Relaxed point defects in NdYZn2As2O2 (R3m)

Each is one defect in a periodic cell, named by the atoms that it adds and removes. Nearby atoms may have rearranged, and its site needn't be the most stable one. Unless it was free, the lattice is the bulk crystal's, which may come from another functional.

Y in place of one O atom (As14Nd7O13Y8Zn14, charge -3, atomic moments summing to 2.9 μB), loosely relaxed in r2SCAN:
56
Lattice="-10.004 -3.4655 0 -8.0032 6.931 0 -2.0008 -1.1552 -10.4319" pbc="T T T"
O -10.048 -3.468 -9.533
O -16.004 -0.01 -9.524
O -11.979 0.009 -9.524
O -8.007 0.016 -9.518
O -3.962 0.23 -9.507
O -14.289 3.319 -9.453
O -9.778 3.39 -9.498
Nd -12.065 4.6 -9.121
Nd -11.968 -2.268 -8.931
Nd -8.045 -2.281 -8.921
Nd -13.972 1.106 -8.926
Nd -6.033 1.123 -8.934
Nd -17.941 1.17 -8.93
Nd -10.017 1.16 -8.93
As -10.043 5.739 -7.009
As -6.001 -1.181 -6.905
As -12.019 2.343 -6.907
As -13.999 -1.157 -6.834
As -10.01 -1.138 -6.817
As -16.018 2.303 -6.804
As -7.982 2.29 -6.831
Zn -10.031 -3.459 -6.058
Zn -4.028 -0.013 -6.074
Zn -12.008 0.059 -6.057
Zn -9.995 3.428 -6.065
Zn -14.009 3.471 -6.051
Zn -7.972 -0.017 -6.008
Zn -5.994 3.457 -6.028
Zn -9.995 5.764 -4.623
Zn -6.024 -1.156 -4.254
Zn -12.009 2.408 -4.259
Zn -13.927 -1.181 -4.248
Zn -10 -1.153 -4.199
Zn -16.067 2.248 -4.225
Zn -7.987 2.294 -4.227
As -10.036 -3.469 -3.452
As -3.995 -0.029 -3.512
As -11.982 0.105 -3.499
As -5.932 3.396 -3.459
As -14.082 3.457 -3.495
As -9.977 3.49 -3.492
As -7.998 0.002 -3.44
Y -10.046 5.772 -1.89
Y -8.11 -2.325 -1.334
Y -5.869 1.042 -1.32
Y -14.01 1.188 -1.336
Y -9.949 1.319 -1.33
Y -12.004 -1.743 -1.249
Y -12.502 4.344 -1.201
Y -7.551 4.312 -1.245
O -9.877 -0.973 -0.851
O -15.876 2.362 -0.856
O -4.095 2.446 -0.854
O -6.242 -1.135 -0.839
O -12.033 2.131 -0.847
O -7.874 2.108 -0.847

Y in place of one O atom (As14Nd7O13Y8Zn14, charge +2, atomic moments summing to 1.8 μB), relaxed in r2SCAN:
56
Lattice="-10.004 -3.4655 0 -8.0032 6.931 0 -2.0008 -1.1552 -10.4319" pbc="T T T"
O -10.064 -3.463 -9.54
O -15.988 -0.01 -9.515
O -7.969 -0.043 -9.527
O -11.976 0.074 -9.532
O -3.999 0.124 -9.549
O -14.129 3.409 -9.536
O -9.892 3.404 -9.548
Nd -12.033 4.612 -9.102
Nd -8.049 -2.312 -8.877
Nd -11.989 -2.242 -8.908
Nd -13.998 1.123 -8.889
Nd -9.975 1.132 -8.882
Nd -17.954 1.162 -8.913
Nd -6.031 1.157 -8.887
As -10.05 5.756 -7.069
As -12.014 2.35 -6.856
As -13.989 -1.154 -6.793
As -6 -1.179 -6.842
As -10.005 -1.145 -6.778
As -16.017 2.294 -6.793
As -7.992 2.293 -6.787
Zn -10.026 -3.465 -6.143
Zn -4.025 -0.004 -6.133
Zn -9.993 3.458 -6.147
Zn -7.976 -0.011 -5.977
Zn -11.996 0.059 -6.048
Zn -14.017 3.47 -6.043
Zn -5.993 3.452 -6.025
Zn -10.024 5.755 -4.75
Zn -12.066 2.377 -4.274
Zn -6.055 -1.173 -4.245
Zn -13.923 -1.148 -4.243
Zn -9.995 -1.105 -4.213
Zn -16.033 2.233 -4.242
Zn -7.963 2.268 -4.217
As -10.051 -3.482 -3.477
As -3.982 -0.039 -3.472
As -9.996 3.493 -3.48
As -8.004 -0.003 -3.372
As -11.978 0.1 -3.45
As -5.932 3.39 -3.428
As -14.101 3.455 -3.44
Y -10.005 5.775 -2.097
Y -8.121 -2.299 -1.319
Y -12.001 -1.759 -1.268
Y -5.949 1.049 -1.314
Y -13.996 1.148 -1.339
Y -9.936 1.273 -1.322
Y -12.491 4.348 -1.26
Y -7.524 4.346 -1.265
O -6.168 -1.207 -0.816
O -9.971 -0.968 -0.83
O -12.053 2.209 -0.826
O -7.872 2.196 -0.819
O -15.874 2.311 -0.833
O -4.06 2.401 -0.828

Y in place of one O atom (As14Nd7O13Y8Zn14, charge +4, atomic moments summing to 0.8 μB), loosely relaxed in r2SCAN:
56
Lattice="-10.004 -3.4655 0 -8.0032 6.931 0 -2.0008 -1.1552 -10.4319" pbc="T T T"
O -10.365 3.731 -10.01
O -13.62 3.834 -10.029
O -3.972 -0.411 -9.9
O -10.066 -3.487 -9.586
O -7.992 -0.052 -9.56
O -11.98 0.062 -9.562
O -15.99 -0.018 -9.52
Nd -11.986 -2.318 -8.961
Nd -8.017 -2.307 -8.965
Nd -10.018 1.148 -8.971
Nd -6.045 1.122 -8.952
Nd -18.011 1.172 -9.008
Nd -13.985 1.099 -8.943
Nd -12.028 4.695 -8.354
As -13.991 -1.244 -6.899
As -9.987 -1.174 -6.857
As -16.028 2.291 -6.931
As -8.047 2.338 -6.876
As -11.979 2.274 -6.783
As -6.07 -1.102 -6.708
As -9.929 5.825 -6.737
Zn -5.971 3.429 -6.199
Zn -12.001 -0.052 -6.099
Zn -14.057 3.442 -6.097
Zn -9.924 -3.422 -5.982
Zn -8.086 0.07 -5.975
Zn -9.976 3.497 -5.965
Zn -4 -0.028 -5.904
Zn -13.844 -1.26 -4.272
Zn -16.143 2.198 -4.33
Zn -9.996 -1.2 -4.188
Zn -8.04 2.314 -4.238
Zn -12.029 2.45 -4.238
Zn -9.991 5.771 -4.248
Zn -6.027 -1.11 -4.138
As -11.967 0.143 -3.588
As -5.867 3.319 -3.63
As -14.2 3.421 -3.563
As -8.042 0.029 -3.406
As -10.073 -3.525 -3.223
As -3.912 -0.07 -3.197
As -10.006 3.566 -3.224
Y -12.559 4.316 -1.586
Y -7.447 4.3 -1.629
Y -12.002 -1.674 -1.506
Y -8.127 -2.284 -1.379
Y -5.967 1.043 -1.362
Y -13.981 1.134 -1.362
Y -9.938 1.253 -1.373
O -6.164 -1.256 -0.863
O -15.875 2.221 -0.888
O -7.845 2.242 -0.865
Y -9.965 5.792 -0.927
O -9.991 -0.966 -0.837
O -12.091 2.256 -0.843
O -4.054 2.407 -0.845

Y in place of one O atom (As14Nd7O13Y8Zn14, charge -2, atomic moments summing to 2.1 μB), loosely relaxed in r2SCAN:
56
Lattice="-10.004 -3.4655 0 -8.0032 6.931 0 -2.0008 -1.1552 -10.4319" pbc="T T T"
O -10.066 -3.462 -9.533
O -16.004 -0.018 -9.522
O -11.994 0.032 -9.53
O -8.001 -0.011 -9.524
O -3.978 0.187 -9.522
O -14.308 3.324 -9.455
O -9.801 3.397 -9.504
Nd -12.062 4.593 -9.133
Nd -11.993 -2.261 -8.932
Nd -8.073 -2.29 -8.889
Nd -13.99 1.104 -8.905
Nd -6.039 1.124 -8.924
Nd -17.946 1.167 -8.922
Nd -10.012 1.152 -8.924
As -10.06 5.738 -7.037
As -6.01 -1.186 -6.896
As -12.033 2.341 -6.911
As -14.005 -1.161 -6.822
As -10.024 -1.135 -6.801
As -16.027 2.302 -6.788
As -7.987 2.286 -6.821
Zn -10.052 -3.467 -6.096
Zn -4.035 -0.019 -6.084
Zn -10.006 3.428 -6.107
Zn -7.977 -0.02 -5.997
Zn -12.019 0.063 -6.044
Zn -14.017 3.47 -6.037
Zn -6.001 3.458 -6.021
Zn -9.992 5.762 -4.668
Zn -6.014 -1.156 -4.257
Zn -12.01 2.412 -4.272
Zn -13.914 -1.167 -4.24
Zn -9.999 -1.145 -4.191
Zn -16.026 2.271 -4.205
Zn -7.96 2.273 -4.218
As -10.02 -3.463 -3.468
As -3.977 -0.024 -3.51
As -11.971 0.121 -3.481
As -5.916 3.404 -3.455
As -14.044 3.475 -3.458
As -9.959 3.481 -3.531
As -7.985 -0.005 -3.418
Y -10.01 5.742 -1.962
Y -8.131 -2.304 -1.337
Y -12.012 -1.759 -1.268
Y -5.893 1.035 -1.322
Y -14.003 1.153 -1.339
Y -9.965 1.331 -1.328
Y -7.517 4.316 -1.246
Y -12.42 4.414 -1.185
O -6.203 -1.199 -0.822
O -9.903 -0.966 -0.849
O -7.885 2.112 -0.844
O -12.079 2.193 -0.833
O -15.831 2.394 -0.845
O -4.105 2.411 -0.847

Y in place of one O atom (As14Nd7O13Y8Zn14, charge -4, atomic moments summing to 2.4 μB), loosely relaxed in r2SCAN:
56
Lattice="-10.004 -3.4655 0 -8.0032 6.931 0 -2.0008 -1.1552 -10.4319" pbc="T T T"
O -10.009 -3.442 -9.519
O -15.999 -0.004 -9.526
O -11.988 0.001 -9.525
O -8.014 0.01 -9.525
O -3.998 0.282 -9.467
O -14.285 3.321 -9.46
O -9.712 3.326 -9.467
Nd -12.039 4.63 -9.111
Nd -11.966 -2.29 -8.94
Nd -8.033 -2.276 -8.931
Nd -13.968 1.11 -8.937
Nd -10.025 1.138 -8.933
Nd -6.056 1.143 -8.939
Nd -17.948 1.19 -8.938
As -10.036 5.742 -7.014
As -6 -1.175 -6.908
As -12.016 2.342 -6.913
As -13.992 -1.143 -6.832
As -10.006 -1.135 -6.829
As -16.007 2.299 -6.811
As -7.975 2.292 -6.819
Zn -10.019 -3.454 -6.054
Zn -4.027 -0.002 -6.09
Zn -9.993 3.423 -6.067
Zn -14.002 3.474 -6.056
Zn -7.972 -0.018 -6.003
Zn -12 0.062 -6.046
Zn -5.988 3.457 -6.011
Zn -10.011 5.757 -4.631
Zn -6.031 -1.161 -4.255
Zn -12.013 2.396 -4.257
Zn -13.948 -1.181 -4.245
Zn -10.01 -1.159 -4.201
Zn -16.07 2.244 -4.229
Zn -7.991 2.283 -4.217
As -10.041 -3.474 -3.482
As -4.013 -0.029 -3.531
As -11.991 0.087 -3.496
As -14.087 3.449 -3.503
As -9.982 3.478 -3.5
As -8.008 -0.012 -3.437
As -5.947 3.401 -3.449
Y -10.045 5.78 -1.906
Y -8.158 -2.357 -1.323
Y -5.878 1.041 -1.326
Y -13.987 1.164 -1.338
Y -9.955 1.329 -1.331
Y -11.977 -1.75 -1.207
Y -7.539 4.345 -1.207
Y -12.516 4.355 -1.208
O -6.258 -1.136 -0.851
O -9.87 -0.945 -0.852
O -12.034 2.149 -0.855
O -7.883 2.104 -0.852
O -15.836 2.351 -0.859
O -4.11 2.433 -0.858

Y in place of one As atom (As13Nd7O14Y8Zn14, charge +2), loosely relaxed in r2SCAN:
56
Lattice="-10.004 -3.4655 0 -8.0032 6.931 0 -2.0008 -1.1552 -10.4319" pbc="T T T"
O -8.061 -0.142 -9.711
O -12.116 0.069 -9.7
O -10.119 -3.456 -9.528
O -16.041 -0.075 -9.535
O -4.017 0.085 -9.542
O -9.939 3.407 -9.523
O -13.834 3.568 -9.476
Nd -8.027 -2.42 -9.037
Nd -10.03 1.109 -8.997
Nd -14.09 1.199 -9.022
Nd -12.058 -2.233 -8.905
Nd -6.052 1.084 -8.937
Nd -17.991 1.147 -8.844
Nd -11.845 4.699 -8.766
As -6.032 -1.202 -6.964
As -12.023 2.284 -6.987
As -9.996 -1.184 -6.842
As -14.058 -1.148 -6.808
As -8.003 2.308 -6.782
As -15.897 2.361 -6.829
As -9.95 5.817 -6.739
Zn -12.01 -0.048 -6.119
Zn -8.027 0.001 -6.108
Zn -4.021 0.002 -6.105
Zn -10.024 3.462 -6.106
Zn -9.863 -3.479 -5.967
Zn -16.025 0.103 -6.032
Zn -13.938 3.485 -5.707
Zn -6.097 -1.086 -4.579
Zn -11.962 2.155 -4.609
Zn -10.107 -1.142 -4.231
Zn -4.107 2.227 -4.242
Zn -8.067 2.265 -4.207
Zn -10.01 5.752 -4.19
Zn -15.689 2.546 -3.831
As -10.037 -3.462 -3.42
As -4.132 -0.18 -3.365
As -7.994 -0.133 -3.397
As -12.164 0.054 -3.418
As -10.203 3.42 -3.38
As -6.074 3.499 -3.445
Y -13.375 3.781 -2.694
Y -9.959 1.114 -1.456
Y -6.062 1.25 -1.483
Y -8.242 -2.393 -1.284
Y -14.18 0.982 -1.294
Y -1.98 1.25 -1.339
Y -7.911 4.626 -1.321
Y -11.483 4.903 -1.11
O -5.984 -1.799 -1.019
O -12.411 2.561 -1.023
O -10.073 -1.112 -0.855
O -8.025 2.307 -0.916
O -4.062 2.253 -0.868
O -16.037 2.269 -0.777
O -9.699 5.956 -0.728

Y in place of one As atom (As13Nd7O14Y8Zn14, charge +4), loosely relaxed in r2SCAN:
56
Lattice="-10.004 -3.4655 0 -8.0032 6.931 0 -2.0008 -1.1552 -10.4319" pbc="T T T"
O -9.763 3.597 -9.72
O -3.943 -0.012 -9.556
O -9.966 -3.521 -9.509
O -11.951 0.005 -9.523
O -16.028 0.069 -9.534
O -7.963 0.063 -9.532
O -14.006 3.479 -9.538
Nd -9.947 1.181 -8.953
Nd -11.953 4.633 -8.956
Nd -11.981 -2.299 -8.897
Nd -7.939 -2.263 -8.87
Nd -13.935 1.184 -8.901
Nd -5.944 1.167 -8.917
Nd -17.924 1.197 -8.718
As -5.887 -1.084 -6.902
As -11.924 2.332 -6.944
As -13.919 -1.133 -6.814
As -9.947 -1.086 -6.81
As -7.889 2.325 -6.729
As -15.86 2.391 -6.665
As -9.912 5.802 -6.706
Zn -9.981 3.426 -6.11
Zn -13.773 3.609 -6.101
Zn -9.903 -3.334 -5.986
Zn -15.846 0.034 -6.001
Zn -7.893 -0.047 -6.014
Zn -11.945 0.083 -6.041
Zn -3.95 0.064 -5.967
Zn -7.931 4.663 -4.714
Zn -5.798 -1.474 -4.324
Zn -12.213 2.646 -4.35
Zn -13.961 -1.138 -4.244
Zn -10.045 -0.994 -4.225
Zn -7.983 2.04 -4.177
Zn -10.13 5.854 -4.1
Y -15.371 2.687 -3.81
As -12.085 0.243 -3.488
As -10.032 3.378 -3.479
As -7.855 -0.228 -3.431
As -4.1 0.01 -3.37
As -10.005 -3.405 -3.313
As -6.034 3.493 -3.303
O -14.835 2.99 -1.758
Y -8.273 4.467 -1.409
Y -13.745 1.112 -1.268
Y -9.977 1.123 -1.313
Y -5.954 1.191 -1.311
Y -1.989 1.155 -1.324
Y -12.076 4.609 -1.289
Y -7.93 -2.075 -1.239
O -8.041 2.282 -0.861
O -10.075 5.696 -0.857
O -10.016 -1.111 -0.821
O -5.967 -1.069 -0.789
O -11.9 2.32 -0.824
O -3.919 2.297 -0.828

Y in place of one As atom (As13Nd7O14Y8Zn14, charge -2), loosely relaxed in r2SCAN:
56
Lattice="-10.004 -3.4655 0 -8.0032 6.931 0 -2.0008 -1.1552 -10.4319" pbc="T T T"
O -9.702 3.523 -9.759
O -14.103 3.503 -9.701
O -15.952 -0.069 -9.599
O -8.017 0.003 -9.612
O -4.063 -0.042 -9.586
O -10.266 -3.446 -9.516
O -11.943 -0.117 -9.5
Nd -8.098 -2.333 -9.068
Nd -17.824 1.213 -9.071
Nd -6.037 1.126 -8.998
Nd -10.066 1.199 -8.993
Nd -11.932 4.518 -9.011
Nd -13.922 1.196 -8.926
Nd -12.168 -2.311 -8.818
As -6.009 -1.208 -7.16
As -10.051 -1.169 -6.863
As -7.979 2.32 -6.859
As -15.96 2.368 -6.905
As -12.093 2.363 -6.851
As -14.072 -1.131 -6.756
As -9.981 5.708 -6.806
Zn -8.009 -0.031 -6.228
Zn -4.002 -0.019 -6.152
Zn -10.04 3.356 -6.072
Zn -9.955 -3.494 -6.019
Zn -16.049 0.137 -5.984
Zn -12.025 0.083 -6.033
Zn -14.03 3.486 -5.607
Zn -5.971 -1.1 -4.819
Zn -10.084 -1.201 -4.284
Zn -7.802 2.123 -4.252
Zn -10.027 5.591 -4.223
Zn -4.012 2.164 -4.124
Zn -15.819 2.589 -3.987
Zn -12.268 2.564 -3.887
As -7.937 -0.29 -3.535
As -12.041 0.01 -3.49
As -9.861 3.198 -3.55
As -10.124 -3.539 -3.399
As -4.107 -0.294 -3.409
As -5.948 3.528 -3.391
Y -14.096 4.371 -2.573
Y -8.177 4.366 -1.457
Y -13.849 1.085 -1.399
Y -6.035 1.134 -1.4
Y -2.105 1.129 -1.389
Y -8.514 -2.165 -1.256
Y -9.969 1.178 -1.304
Y -11.391 4.264 -1.299
O -15.079 2.935 -0.964
O -6.506 -1.031 -0.903
O -7.938 2.142 -0.921
O -4.017 2.233 -0.918
O -9.858 5.868 -0.915
O -10.289 -1.074 -0.803
O -11.939 2.119 -0.83

Y in place of one As atom (As13Nd7O14Y8Zn14, charge -4), loosely relaxed in r2SCAN:
56
Lattice="-10.004 -3.4655 0 -8.0032 6.931 0 -2.0008 -1.1552 -10.4319" pbc="T T T"
O -9.838 -3.342 -9.663
O -4.053 0.374 -9.665
O -15.949 0.04 -9.582
O -14.108 3.299 -9.642
O -11.965 0.023 -9.526
O -8.082 0.109 -9.518
O -9.718 3.359 -9.495
Nd -4.453 -1.855 -9.067
Nd -17.75 1.339 -9.052
Nd -7.896 -2.195 -8.975
Nd -13.956 1.104 -8.966
Nd -6.083 1.203 -8.99
Nd -11.941 -2.441 -8.938
Nd -10.019 1.12 -8.929
Y -10.153 4.478 -7.518
As -13.969 -1.211 -6.821
As -10.055 -1.229 -6.813
As -15.921 2.364 -6.827
As -6.122 -0.942 -6.742
As -11.976 2.443 -6.712
As -8.083 2.542 -6.726
Zn -10.384 -3.861 -6.453
Zn -3.643 -0.255 -6.459
Zn -12.006 0.035 -6.057
Zn -15.94 0.025 -6.021
Zn -8.177 0.149 -6.029
Zn -14.012 3.631 -6.036
Zn -10.001 3.219 -5.283
Zn -10.036 5.655 -4.609
Zn -10.003 -1.285 -4.285
Zn -4.018 2.264 -4.284
Zn -16.071 2.412 -4.274
Zn -5.929 -1.023 -4.234
Zn -12.028 2.288 -3.97
Zn -7.976 2.345 -3.923
As -10.096 -3.525 -3.416
As -11.994 -0.051 -3.442
As -8.029 -0.01 -3.439
As -3.901 0.017 -3.432
As -5.961 3.54 -3.422
As -14.004 3.551 -3.415
As -10.023 3.459 -2.952
Y -8.009 -2.254 -1.422
Y -13.951 1.174 -1.404
Y -2.048 1.186 -1.402
Y -12.024 4.95 -1.353
Y -9.971 1.087 -1.29
Y -5.931 1.177 -1.332
Y -7.957 4.748 -1.232
O -9.945 -1.189 -0.885
O -6.078 -1.068 -0.941
O -15.919 2.37 -0.926
O -4.123 2.482 -0.912
O -11.976 2.004 -0.835
O -7.958 2.255 -0.833
O -9.895 5.849 -0.844

Y in place of one As atom (As13Nd7O14Y8Zn14, charge +3, atomic moments summing to 0.6 μB), loosely relaxed in r2SCAN:
56
Lattice="-10.004 -3.4655 0 -8.0032 6.931 0 -2.0008 -1.1552 -10.4319" pbc="T T T"
O -9.757 3.598 -9.73
O -3.926 -0.011 -9.553
O -9.969 -3.515 -9.526
O -11.952 0.018 -9.53
O -16.025 0.068 -9.543
O -7.962 0.065 -9.542
O -13.993 3.487 -9.549
Nd -9.946 1.189 -8.954
Nd -11.94 4.634 -8.955
Nd -11.973 -2.288 -8.897
Nd -7.942 -2.264 -8.886
Nd -13.936 1.19 -8.906
Nd -5.939 1.169 -8.915
Nd -17.921 1.203 -8.741
As -5.888 -1.088 -6.909
As -11.924 2.333 -6.94
As -13.921 -1.127 -6.798
As -9.943 -1.081 -6.811
As -7.892 2.325 -6.739
As -15.863 2.396 -6.699
As -9.912 5.809 -6.71
Zn -9.978 3.431 -6.109
Zn -13.791 3.6 -6.115
Zn -9.898 -3.329 -5.979
Zn -15.861 0.041 -5.985
Zn -7.89 -0.039 -6.002
Zn -11.939 0.083 -6.032
Zn -3.955 0.057 -5.959
Zn -7.944 4.672 -4.742
Zn -5.846 -1.535 -4.306
Zn -12.26 2.633 -4.31
Zn -13.947 -1.176 -4.202
Zn -10.029 -0.991 -4.19
Zn -7.964 2.091 -4.151
Zn -10.128 5.871 -4.064
Y -15.404 2.64 -3.815
As -12.059 0.206 -3.477
As -10.045 3.406 -3.48
As -7.848 -0.188 -3.44
As -4.131 -0.029 -3.374
As -10.02 -3.376 -3.319
As -5.975 3.451 -3.267
O -14.904 2.945 -1.731
Y -8.264 4.472 -1.428
Y -7.931 -2.075 -1.271
Y -13.747 1.107 -1.284
Y -9.976 1.135 -1.326
Y -5.948 1.192 -1.325
Y -1.981 1.166 -1.329
Y -12.055 4.617 -1.299
O -8.042 2.292 -0.865
O -10.061 5.707 -0.858
O -10.008 -1.094 -0.818
O -5.96 -1.082 -0.801
O -11.903 2.327 -0.83
O -3.899 2.285 -0.817

Y in place of one As atom (As13Nd7O14Y8Zn14, charge +1, atomic moments summing to 0.6 μB), loosely relaxed in r2SCAN:
56
Lattice="-10.004 -3.4655 0 -8.0032 6.931 0 -2.0008 -1.1552 -10.4319" pbc="T T T"
O -8.092 -0.101 -9.654
O -12.125 0.066 -9.719
O -10.103 -3.465 -9.529
O -16.064 -0.086 -9.529
O -3.986 0.113 -9.522
O -9.938 3.387 -9.514
O -13.798 3.499 -9.461
Nd -7.988 -2.408 -9.07
Nd -14.113 1.192 -9.054
Nd -10.027 1.103 -8.999
Nd -12.04 -2.23 -8.913
Nd -6.052 1.073 -8.949
Nd -17.99 1.144 -8.846
Nd -11.843 4.7 -8.769
As -6.034 -1.211 -6.991
As -12.019 2.281 -6.976
As -9.994 -1.198 -6.844
As -14.048 -1.144 -6.821
As -7.996 2.311 -6.776
As -15.891 2.367 -6.848
As -9.949 5.8 -6.749
Zn -12.002 -0.049 -6.11
Zn -8.031 0.004 -6.12
Zn -4.021 0.002 -6.103
Zn -10.023 3.447 -6.062
Zn -9.861 -3.5 -5.969
Zn -16.01 0.112 -6.023
Zn -13.938 3.47 -5.71
Zn -6.121 -1.097 -4.618
Zn -11.991 2.154 -4.589
Zn -10.112 -1.151 -4.235
Zn -4.106 2.234 -4.242
Zn -8.071 2.277 -4.197
Zn -10.007 5.734 -4.19
Zn -15.674 2.559 -3.812
As -4.138 -0.182 -3.454
As -10.044 -3.473 -3.428
As -7.993 -0.14 -3.424
As -12.155 0.045 -3.405
As -6.074 3.49 -3.444
As -10.224 3.414 -3.35
Y -13.353 3.841 -2.69
Y -9.873 1.078 -1.47
Y -5.956 1.13 -1.431
Y -8.243 -2.412 -1.283
Y -14.214 1.017 -1.297
Y -2.012 1.242 -1.313
Y -7.924 4.584 -1.317
Y -11.514 5.056 -1.072
O -6.032 -1.681 -1.048
O -12.576 2.611 -1.018
O -10.054 -1.124 -0.859
O -8 2.266 -0.919
O -4.063 2.292 -0.869
O -16.075 2.26 -0.773
O -9.642 5.962 -0.719

Y in place of one As atom (As13Nd7O14Y8Zn14, charge -1, atomic moments summing to 0.5 μB), loosely relaxed in r2SCAN:
56
Lattice="-10.004 -3.4655 0 -8.0032 6.931 0 -2.0008 -1.1552 -10.4319" pbc="T T T"
O -9.737 3.496 -9.761
O -14.061 3.492 -9.697
O -15.956 -0.073 -9.596
O -8.022 -0.008 -9.606
O -4.059 -0.049 -9.577
O -10.267 -3.455 -9.506
O -11.955 -0.068 -9.512
Nd -8.09 -2.348 -9.063
Nd -17.851 1.197 -9.067
Nd -6.038 1.119 -8.988
Nd -10.033 1.175 -8.98
Nd -11.932 4.552 -8.998
Nd -13.954 1.187 -8.919
Nd -12.165 -2.291 -8.811
As -6.017 -1.214 -7.119
As -10.046 -1.168 -6.863
As -7.979 2.32 -6.856
As -15.973 2.358 -6.912
As -12.092 2.361 -6.854
As -14.069 -1.14 -6.753
As -9.983 5.708 -6.811
Zn -8.018 -0.021 -6.187
Zn -3.994 -0.025 -6.133
Zn -10.042 3.357 -6.072
Zn -9.967 -3.491 -6.038
Zn -16.042 0.118 -5.993
Zn -12.025 0.082 -6.033
Zn -14.015 3.518 -5.638
Zn -5.974 -1.057 -4.777
Zn -10.076 -1.197 -4.278
Zn -7.791 2.155 -4.25
Zn -10.007 5.605 -4.23
Zn -4.003 2.158 -4.124
Zn -15.817 2.567 -4.117
Zn -12.276 2.564 -3.892
As -7.939 -0.255 -3.52
As -12.036 0.009 -3.49
As -9.857 3.214 -3.549
As -10.079 -3.536 -3.404
As -4.1 -0.303 -3.391
As -5.925 3.544 -3.392
Y -14.134 4.321 -2.569
Y -8.148 4.383 -1.49
Y -13.84 1.066 -1.388
Y -6.048 1.126 -1.396
Y -2.109 1.12 -1.389
Y -9.987 1.147 -1.324
Y -11.396 4.293 -1.337
Y -8.517 -2.155 -1.231
O -15.127 2.895 -1.007
O -6.505 -1.05 -0.9
O -7.967 2.162 -0.914
O -4.019 2.226 -0.909
O -9.839 5.853 -0.901
O -10.295 -1.064 -0.794
O -11.92 2.144 -0.826

Y in place of one As atom (As13Nd7O14Y8Zn14, charge -3, atomic moments summing to 0.7 μB), loosely relaxed in r2SCAN:
56
Lattice="-10.004 -3.4655 0 -8.0032 6.931 0 -2.0008 -1.1552 -10.4319" pbc="T T T"
O -9.702 3.526 -9.763
O -14.096 3.516 -9.701
O -15.954 -0.055 -9.606
O -8.035 0.02 -9.607
O -4.063 -0.034 -9.59
O -10.268 -3.416 -9.489
O -11.952 -0.108 -9.498
Nd -8.097 -2.325 -9.053
Nd -17.823 1.231 -9.101
Nd -6.046 1.143 -9.011
Nd -10.083 1.212 -8.992
Nd -11.93 4.525 -9.008
Nd -13.933 1.207 -8.936
Nd -12.182 -2.301 -8.813
As -6.01 -1.167 -7.199
As -10.051 -1.162 -6.855
As -7.986 2.339 -6.867
As -15.946 2.376 -6.912
As -12.102 2.377 -6.864
As -14.075 -1.118 -6.759
As -9.969 5.722 -6.804
Zn -8.001 -0.018 -6.205
Zn -4.005 -0.013 -6.16
Zn -10.056 3.371 -6.076
Zn -9.935 -3.502 -6
Zn -16.054 0.141 -5.984
Zn -12.02 0.097 -6.025
Zn -14.015 3.473 -5.607
Zn -5.954 -1.157 -4.844
Zn -10.051 -1.261 -4.264
Zn -7.852 2.108 -4.241
Zn -10.02 5.619 -4.192
Zn -4.001 2.154 -4.117
Zn -15.685 2.479 -3.963
Zn -12.37 2.509 -3.821
As -9.912 3.195 -3.568
As -7.921 -0.286 -3.549
As -12.004 -0.031 -3.491
As -10.038 -3.597 -3.391
As -4.115 -0.273 -3.434
As -5.972 3.465 -3.4
Y -14.089 4.365 -2.586
Y -8.198 4.354 -1.462
Y -13.861 1.112 -1.44
Y -6.035 1.13 -1.407
Y -2.094 1.142 -1.404
Y -9.976 1.184 -1.315
Y -11.379 4.284 -1.305
Y -8.505 -2.152 -1.233
O -15.132 2.928 -0.957
O -6.493 -1.029 -0.886
O -7.948 2.134 -0.915
O -4.02 2.221 -0.92
O -9.858 5.883 -0.914
O -10.299 -1.054 -0.794
O -11.942 2.14 -0.836

Y in place of one As atom (As13Nd7O14Y8Zn14, charge -5, atomic moments summing to 0.6 μB), loosely relaxed in r2SCAN:
56
Lattice="-10.004 -3.4655 0 -8.0032 6.931 0 -2.0008 -1.1552 -10.4319" pbc="T T T"
O -9.837 -3.319 -9.677
O -4.061 0.373 -9.667
O -15.92 0.005 -9.578
O -14.12 3.291 -9.641
O -11.963 0.026 -9.519
O -8.091 0.111 -9.51
O -9.652 3.342 -9.515
Nd -4.442 -1.866 -9.056
Nd -17.723 1.37 -9.065
Nd -7.895 -2.186 -8.968
Nd -6.094 1.196 -8.965
Nd -11.953 -2.444 -8.937
Nd -13.956 1.094 -8.95
Nd -10.023 1.139 -8.913
Y -10.161 4.515 -7.507
As -14.013 -1.202 -6.821
As -10.039 -1.234 -6.819
As -15.935 2.395 -6.817
As -6.086 -0.972 -6.73
As -11.956 2.392 -6.709
As -8.093 2.522 -6.709
Zn -10.457 -3.809 -6.472
Zn -3.578 -0.219 -6.472
Zn -12.016 0.004 -6.104
Zn -15.969 0.065 -6.03
Zn -8.144 0.137 -6.048
Zn -13.976 3.591 -6.043
Zn -10.029 3.27 -5.269
Zn -10.047 5.684 -4.62
Zn -10.006 -1.284 -4.293
Zn -4.036 2.259 -4.293
Zn -16.071 2.417 -4.271
Zn -5.928 -1.038 -4.232
Zn -12.022 2.277 -3.979
Zn -7.993 2.35 -3.959
As -12.005 -0.062 -3.453
As -10.093 -3.523 -3.4
As -8.031 -0.008 -3.445
As -3.914 0.018 -3.42
As -13.997 3.541 -3.406
As -5.974 3.538 -3.417
As -10.025 3.439 -2.927
Y -8.011 -2.253 -1.432
Y -13.945 1.163 -1.391
Y -2.048 1.179 -1.396
Y -12.025 4.949 -1.35
Y -9.966 1.085 -1.282
Y -5.939 1.18 -1.324
Y -7.944 4.761 -1.224
O -9.954 -1.189 -0.892
O -6.077 -1.061 -0.944
O -15.903 2.382 -0.945
O -4.133 2.474 -0.909
O -11.974 1.993 -0.826
O -7.962 2.236 -0.827
O -9.902 5.834 -0.842
